Relaxed structures: P63/mmc Hf(0001) on P4/mbm Mo3B2(110)

6 cells of Hf(0001) on 2 of Mo3B2(110), with [11-20] along [001]; the film is strained by +2.8% and −1.3% in the plane and −0.4% along its normal. The learned potential PET-MAD placed the film on the substrate, for up to three pairs of terminations. DFT then relaxed up to 6 Å on each side of the interface, with the rest of the substrate held and the rest of the film rigid, and the same atoms of each slab alone.

The strained slab of P63/mmc Hf(0001) alone (Hf30), relaxed in r2SCAN+rVV10:
30
Lattice="3.1421 0 0 0 17.0001 0 0 0 23.04" pbc="T T F"
Hf 0.738 1.858 6.623
Hf 2.311 4.687 6.625
Hf 0.74 7.524 6.623
Hf 2.31 10.355 6.624
Hf 0.74 13.192 6.623
Hf 2.309 16.021 6.624
Hf 2.308 0.865 8.974
Hf 0.739 3.699 8.976
Hf 2.31 6.532 8.974
Hf 0.739 9.366 8.975
Hf 2.309 12.199 8.973
Hf 0.738 15.033 8.976
Hf 0.741 1.885 11.519
Hf 2.312 4.719 11.519
Hf 0.741 7.552 11.519
Hf 2.312 10.385 11.519
Hf 0.741 13.219 11.519
Hf 2.312 16.052 11.519
Hf 2.307 0.869 14.072
Hf 0.736 3.702 14.072
Hf 2.307 6.536 14.072
Hf 0.736 9.369 14.072
Hf 2.307 12.202 14.072
Hf 0.736 15.036 14.072
Hf 0.731 1.851 16.478
Hf 2.302 4.685 16.478
Hf 0.731 7.518 16.478
Hf 2.302 10.351 16.478
Hf 0.731 13.185 16.478
Hf 2.302 16.018 16.478

The interface (B24Hf30Mo36), relaxed in r2SCAN+rVV10:
90
Lattice="3.1421 0 0 0 17.0001 0 0 0 38.4" pbc="T T F"
Mo 1.572 2.123 7.554
Mo 1.572 10.623 7.554
Mo 0 0.017 7.948
Mo 0 8.518 7.948
Mo 0.003 4.234 7.952
Mo 0.003 12.734 7.952
Mo 1.57 6.375 8.698
Mo 1.57 14.875 8.698
B 3.142 2.126 9.154
B 3.142 10.626 9.154
Mo 1.571 0.619 10.064
Mo 1.572 3.633 10.065
B 3.141 5.431 10.062
B 3.142 7.319 10.061
Mo 1.571 9.119 10.064
Mo 1.572 12.133 10.065
B 3.141 13.931 10.062
B 3.142 15.819 10.061
B 0 2.124 11.02
B 0 10.624 11.02
Mo 1.57 6.375 11.556
Mo 1.57 14.875 11.556
Mo 3.139 4.256 12.194
Mo 3.141 8.492 12.194
Mo 3.139 12.756 12.194
Mo 3.141 16.992 12.194
Mo 1.571 2.125 12.84
Mo 1.571 10.625 12.84
B 0 6.375 13.351
B 0 14.875 13.351
B 0 1.15 14.315
B 3.142 3.066 14.311
Mo 1.569 4.882 14.294
Mo 1.57 7.865 14.296
B 3.142 9.691 14.308
B 0 11.594 14.324
Mo 1.571 13.404 14.332
Mo 1.571 16.335 14.335
B 3.14 6.369 15.227
B 0 14.867 15.315
Mo 1.571 10.647 15.742
Mo 1.571 2.106 15.751
Mo 3.14 4.25 16.411
Mo 3.141 8.484 16.39
Mo 0.001 12.772 16.504
Mo 0 16.98 16.475
Mo 1.568 6.339 17.035
Mo 1.574 14.863 17.194
B 3.142 2.144 17.552
B 0 10.603 17.575
B 3.139 7.281 18.44
Mo 1.569 9.065 18.422
Mo 1.575 0.67 18.537
Mo 1.565 3.688 18.506
B 3.137 5.488 18.635
Mo 1.573 12.078 18.599
B 0.003 13.931 18.734
B 0.005 15.854 18.708
B 3.14 2.205 19.296
B 0.002 10.536 19.357
Hf 1.565 6.614 20.23
Hf 1.576 14.947 20.399
Hf 3.115 4.039 20.887
Hf 0.029 0.598 20.998
Hf 1.576 9.661 21.043
Hf 0.003 12.323 21.003
Hf 1.576 5.37 23.33
Hf 0.01 8.232 23.355
Hf 0.022 14.04 23.376
Hf 1.598 16.723 23.443
Hf 0.029 2.606 23.523
Hf 1.585 11.172 23.497
Hf 0.018 0.775 25.884
Hf 1.589 3.608 25.884
Hf 0.018 6.442 25.884
Hf 1.589 9.275 25.884
Hf 0.018 12.108 25.884
Hf 1.589 14.942 25.884
Hf 0.012 2.592 28.438
Hf 1.583 5.425 28.438
Hf 0.012 8.259 28.438
Hf 1.583 11.092 28.438
Hf 0.012 13.925 28.438
Hf 1.583 16.759 28.438
Hf 0.008 0.741 30.843
Hf 1.579 3.575 30.843
Hf 0.008 6.408 30.843
Hf 1.579 9.241 30.843
Hf 0.008 12.075 30.843
Hf 1.579 14.908 30.843

The interface (B24Hf30Mo36), relaxed in r2SCAN+rVV10:
90
Lattice="3.1421 0 0 0 17.0001 0 0 0 38.4" pbc="T T F"
B 3.14 2.123 7.324
B 3.14 10.623 7.324
Mo 1.571 0.657 8.043
Mo 1.569 3.595 8.041
Mo 1.571 9.157 8.043
Mo 1.569 12.095 8.041
B 3.139 5.463 8.107
B 3.139 7.288 8.11
B 3.139 13.963 8.107
B 3.139 15.788 8.11
B 3.141 2.124 9.039
B 3.141 10.624 9.039
Mo 1.569 6.373 9.457
Mo 1.569 14.873 9.457
Mo 3.141 0 10.137
Mo 3.141 4.248 10.136
Mo 3.141 8.5 10.137
Mo 3.141 12.748 10.136
Mo 1.57 2.125 10.774
Mo 1.57 10.625 10.774
B 0 6.374 11.309
B 0 14.874 11.309
B 0 1.168 12.256
B 0 3.082 12.256
Mo 1.571 4.907 12.256
Mo 1.571 7.843 12.256
B 0 9.668 12.256
B 0 11.582 12.256
Mo 1.571 13.407 12.256
Mo 1.571 16.343 12.256
B 0 6.375 13.213
B 0 14.875 13.213
Mo 1.571 2.125 13.725
Mo 1.571 10.625 13.725
Mo 0.016 4.263 14.372
Mo 3.129 8.489 14.365
Mo 3.126 12.763 14.372
Mo 0.013 16.989 14.365
Mo 1.577 6.372 15.033
Mo 1.565 14.872 15.033
B 0.047 2.132 15.532
B 3.095 10.632 15.532
Mo 1.633 0.629 16.463
Mo 1.636 3.628 16.477
B 0.023 5.426 16.535
B 3.139 7.32 16.521
Mo 1.509 9.129 16.463
Mo 1.506 12.128 16.477
B 3.119 13.926 16.535
B 0.003 15.821 16.521
B 0.115 2.133 17.378
B 3.027 10.633 17.378
Mo 1.589 6.376 17.922
Mo 1.553 14.876 17.921
Mo 0.182 0.014 18.66
Mo 0.197 4.241 18.721
Mo 2.959 8.514 18.659
Mo 2.945 12.741 18.721
Mo 1.776 2.123 19.003
Mo 1.366 10.623 19.003
Hf 1.031 7.724 20.981
Hf 2.11 16.225 20.982
Hf 2.084 4.756 21.105
Hf 1.059 13.256 21.104
Hf 0.435 1.984 21.333
Hf 2.707 10.484 21.333
Hf 2.438 6.662 23.569
Hf 0.703 15.161 23.569
Hf 2.236 0.924 23.702
Hf 0.737 3.838 23.694
Hf 0.905 9.425 23.702
Hf 2.404 12.338 23.694
Hf 0.785 1.968 26.143
Hf 2.356 4.801 26.143
Hf 0.785 7.634 26.143
Hf 2.356 10.468 26.143
Hf 0.785 13.301 26.143
Hf 2.356 16.134 26.143
Hf 2.351 0.951 28.696
Hf 0.78 3.785 28.696
Hf 2.351 6.618 28.696
Hf 0.78 9.451 28.696
Hf 2.351 12.285 28.696
Hf 0.78 15.118 28.696
Hf 0.775 1.934 31.102
Hf 2.346 4.767 31.102
Hf 0.775 7.601 31.102
Hf 2.346 10.434 31.102
Hf 0.775 13.267 31.102
Hf 2.346 16.101 31.102
